Relaxed structures: P3m1 CuScS2(11-20) on Fddd BaAu2P4(011)

2 cells of CuScS2(11-20) on 1 of BaAu2P4(011), with [1-100] along [100]; the film is strained by +1.0% and −1.4% in the plane and +0.3% along its normal. The learned potential PET-MAD placed the film on the substrate, for up to three pairs of terminations. DFT then relaxed up to 6 Å on each side of the interface, with the rest of the substrate held and the rest of the film rigid, and the same atoms of each slab alone.

The interface (24 Au, 12 Ba, 24 Cu, 48 P, 48 S and 24 Sc atoms), relaxed in r2SCAN+rVV10:
180
Lattice="6.5177 0 0 0 11.8011 0 0 0 60.48" pbc="T T F"
P 2.773 2.231 7.296
P 5.362 8.134 7.322
Au 4.621 0.844 7.601
Au 3.517 6.734 7.603
P 1.457 5.838 8.408
P 0.159 11.744 8.402
P 1.223 1.877 8.779
Ba 5.125 4.097 8.832
P 0.415 7.78 8.782
Ba 3.011 10.013 8.823
Au 3.145 1.496 10.114
Au 4.995 7.4 10.105
P 2.096 5.296 10.437
P 6.052 11.203 10.433
P 5.169 1.251 11.301
P 2.98 7.149 11.302
Au 0.025 5.11 11.6
Au 1.601 11.011 11.603
P 4.492 4.45 12.638
P 3.655 10.351 12.638
Ba 1.629 2.479 12.941
Ba 0 8.38 12.941
P 4.492 0.509 13.243
P 3.655 6.409 13.243
Au 1.629 5.79 14.287
Au 0 11.69 14.287
P 5.284 3.679 14.533
P 2.863 9.58 14.533
P 6.122 5.504 15.468
P 2.025 11.405 15.468
Au 3.259 3.394 15.713
Au 4.888 9.295 15.713
P 1.233 2.774 16.757
P 0.396 8.675 16.757
Ba 4.888 0.803 17.06
Ba 3.259 6.704 17.06
P 0.396 4.733 17.363
P 1.233 10.634 17.363
Au 4.888 4.114 18.407
Au 3.259 10.014 18.407
P 2.025 2.003 18.652
P 6.122 7.904 18.652
P 2.863 3.828 19.587
P 5.284 9.729 19.587
Au 0 1.718 19.833
Au 1.629 7.618 19.833
P 4.492 1.098 20.877
P 3.655 6.999 20.877
Ba 0 5.028 21.179
Ba 1.629 10.929 21.179
P 3.655 3.057 21.482
P 4.492 8.958 21.482
Au 1.629 2.437 22.526
Au 0 8.338 22.526
P 5.284 0.327 22.772
P 2.863 6.228 22.772
P 6.122 2.152 23.707
P 2.025 8.053 23.707
Au 3.259 0.042 23.952
Au 4.888 5.942 23.952
P 0.396 5.323 24.996
P 1.233 11.223 24.996
Ba 3.259 3.352 25.299
Ba 4.888 9.253 25.299
P 0.396 1.381 25.602
P 1.233 7.282 25.602
Au 3.292 6.631 26.608
Au 4.908 0.688 26.831
P 6.292 4.521 26.908
P 1.809 10.45 26.968
P 5.463 6.459 27.557
Au 1.886 4.428 28.034
P 2.84 0.313 28.053
Au 6.27 10.184 28.205
P 4.254 9.204 29.048
P 3.879 3.977 29.281
Ba 1.448 7.679 29.312
Ba 0.131 1.803 29.563
P 5.147 5.805 29.583
P 3.193 10.97 29.942
Au 0.58 4.848 30.63
P 4.48 7.628 30.634
Au 1.061 10.559 30.897
P 2.66 3.758 31.044
S 5.62 10.427 32.354
S 1.192 1.267 32.518
S 1.255 7.334 32.528
Cu 5.604 8.159 32.49
Sc 3.382 5.892 32.623
Sc 3.371 11.77 32.631
S 5.537 4.483 32.676
Cu 3.824 3.059 32.912
S 4.496 1.427 34.335
Cu 1.913 2.318 34.337
Sc 0.167 11.69 34.338
Sc 0.131 5.886 34.364
S 4.514 7.412 34.407
Cu 2.329 8.135 34.35
S 2.362 10.378 34.387
S 2.311 4.511 34.46
Cu 5.541 2.268 36.208
S 5.555 10.417 36.248
S 1.208 1.453 36.277
S 5.569 4.514 36.27
Sc 3.426 5.861 36.291
S 1.247 7.384 36.267
Cu 5.606 8.174 36.275
Sc 3.405 11.755 36.28
S 4.494 1.475 38.118
Cu 2.319 2.28 38.118
S 2.301 4.519 38.118
Sc 0.143 5.838 38.119
S 4.494 7.376 38.118
Cu 2.319 8.18 38.118
S 2.301 10.42 38.118
Sc 0.143 11.739 38.119
S 1.236 1.475 39.986
Cu 5.578 2.28 39.986
S 5.56 4.519 39.986
Sc 3.402 5.838 39.986
S 1.236 7.376 39.986
Cu 5.578 8.18 39.986
S 5.56 10.42 39.986
Sc 3.402 11.739 39.986
S 4.494 1.475 41.853
Cu 2.319 2.28 41.854
S 2.301 4.519 41.854
Sc 0.143 5.838 41.854
S 4.494 7.376 41.853
Cu 2.319 8.18 41.854
S 2.301 10.42 41.854
Sc 0.143 11.739 41.854
S 1.236 1.475 43.721
Cu 5.578 2.28 43.722
S 5.56 4.519 43.722
Sc 3.402 5.838 43.722
S 1.236 7.376 43.721
Cu 5.578 8.18 43.722
S 5.56 10.42 43.722
Sc 3.402 11.739 43.722
S 4.494 1.475 45.589
Cu 2.319 2.28 45.59
S 2.301 4.519 45.59
Sc 0.143 5.838 45.59
S 4.494 7.376 45.589
Cu 2.319 8.18 45.59
S 2.301 10.42 45.59
Sc 0.143 11.739 45.59
S 1.236 1.475 47.457
Cu 5.578 2.28 47.458
S 5.56 4.519 47.458
Sc 3.402 5.838 47.458
S 1.236 7.376 47.457
Cu 5.578 8.18 47.458
S 5.56 10.42 47.458
Sc 3.402 11.739 47.458
S 4.489 1.451 49.307
Cu 2.347 2.304 49.303
S 2.311 4.543 49.337
Sc 0.141 5.849 49.257
S 4.489 7.351 49.307
Cu 2.347 8.204 49.303
S 2.311 10.444 49.337
Sc 0.141 11.75 49.257
S 5.518 4.476 51.1
S 5.518 10.377 51.1
S 1.251 1.52 51.196
Cu 5.521 2.234 51.23
S 1.251 7.42 51.196
Cu 5.521 8.135 51.23
Sc 3.35 5.802 51.369
Sc 3.35 11.703 51.369
Cu 2.788 2.586 52.539
Cu 2.788 8.487 52.539
Sc 0.106 5.853 52.741
Sc 0.106 11.753 52.741
S 4.583 1.35 53.113
S 4.583 7.25 53.113
S 2.135 4.585 53.209
S 2.135 10.485 53.209

The strained slab of P3m1 CuScS2(11-20) alone (24 Cu, 48 S and 24 Sc atoms), relaxed in r2SCAN+rVV10:
96
Lattice="6.5177 0 0 0 11.8011 0 0 0 34.56" pbc="T T F"
S 5.38 4.547 6.875
S 5.381 10.448 6.875
S 1.306 1.319 6.955
S 1.306 7.219 6.955
Sc 3.348 5.827 7.328
Sc 3.349 11.728 7.328
Cu 6.041 2.539 7.52
Cu 6.041 8.44 7.52
Sc 0.077 5.771 8.715
Sc 0.077 11.672 8.715
Cu 2.258 2.205 8.824
Cu 2.258 8.106 8.824
S 4.495 1.488 8.872
S 4.495 7.388 8.872
S 2.256 4.442 8.969
S 2.256 10.342 8.969
S 5.553 4.504 10.733
S 5.554 10.404 10.733
S 1.219 1.425 10.753
Cu 5.595 2.261 10.767
Sc 3.391 5.829 10.815
S 1.219 7.325 10.753
Cu 5.595 8.162 10.767
Sc 3.391 11.729 10.815
S 4.482 1.443 12.609
Cu 2.306 2.248 12.609
S 2.289 4.487 12.609
Sc 0.131 5.806 12.61
S 4.482 7.344 12.609
Cu 2.306 8.148 12.609
S 2.289 10.388 12.609
Sc 0.131 11.707 12.61
S 1.223 1.443 14.477
Cu 5.565 2.248 14.477
S 5.548 4.487 14.477
Sc 3.39 5.806 14.477
S 1.223 7.344 14.477
Cu 5.565 8.148 14.477
S 5.548 10.388 14.477
Sc 3.39 11.707 14.477
S 4.482 1.443 16.345
Cu 2.306 2.248 16.345
S 2.289 4.487 16.345
Sc 0.131 5.806 16.345
S 4.482 7.344 16.345
Cu 2.306 8.148 16.345
S 2.289 10.388 16.345
Sc 0.131 11.707 16.345
S 1.223 1.443 18.212
Cu 5.565 2.248 18.213
S 5.548 4.487 18.213
Sc 3.39 5.806 18.213
S 1.223 7.344 18.212
Cu 5.565 8.148 18.213
S 5.548 10.388 18.213
Sc 3.39 11.707 18.213
S 4.482 1.443 20.08
Cu 2.306 2.248 20.081
S 2.289 4.487 20.081
Sc 0.131 5.806 20.081
S 4.482 7.344 20.08
Cu 2.306 8.148 20.081
S 2.289 10.388 20.081
Sc 0.131 11.707 20.081
S 1.223 1.443 21.948
Cu 5.565 2.248 21.949
S 5.548 4.487 21.949
Sc 3.39 5.806 21.949
S 1.223 7.344 21.948
Cu 5.565 8.148 21.949
S 5.548 10.388 21.949
Sc 3.39 11.707 21.949
Sc 0.128 5.817 23.747
Sc 0.128 11.718 23.747
S 4.477 1.419 23.798
Cu 2.335 2.272 23.794
S 2.298 4.511 23.828
S 4.477 7.319 23.798
Cu 2.335 8.172 23.794
S 2.298 10.412 23.828
S 5.506 4.444 25.591
S 5.506 10.345 25.591
S 1.238 1.488 25.687
Cu 5.508 2.202 25.721
S 1.238 7.388 25.687
Cu 5.508 8.103 25.721
Sc 3.338 5.771 25.86
Sc 3.338 11.671 25.86
Cu 2.776 2.554 27.03
Cu 2.776 8.455 27.03
Sc 0.093 5.821 27.232
Sc 0.093 11.721 27.232
S 4.57 1.318 27.604
S 4.57 7.218 27.604
S 2.123 4.553 27.7
S 2.123 10.453 27.7
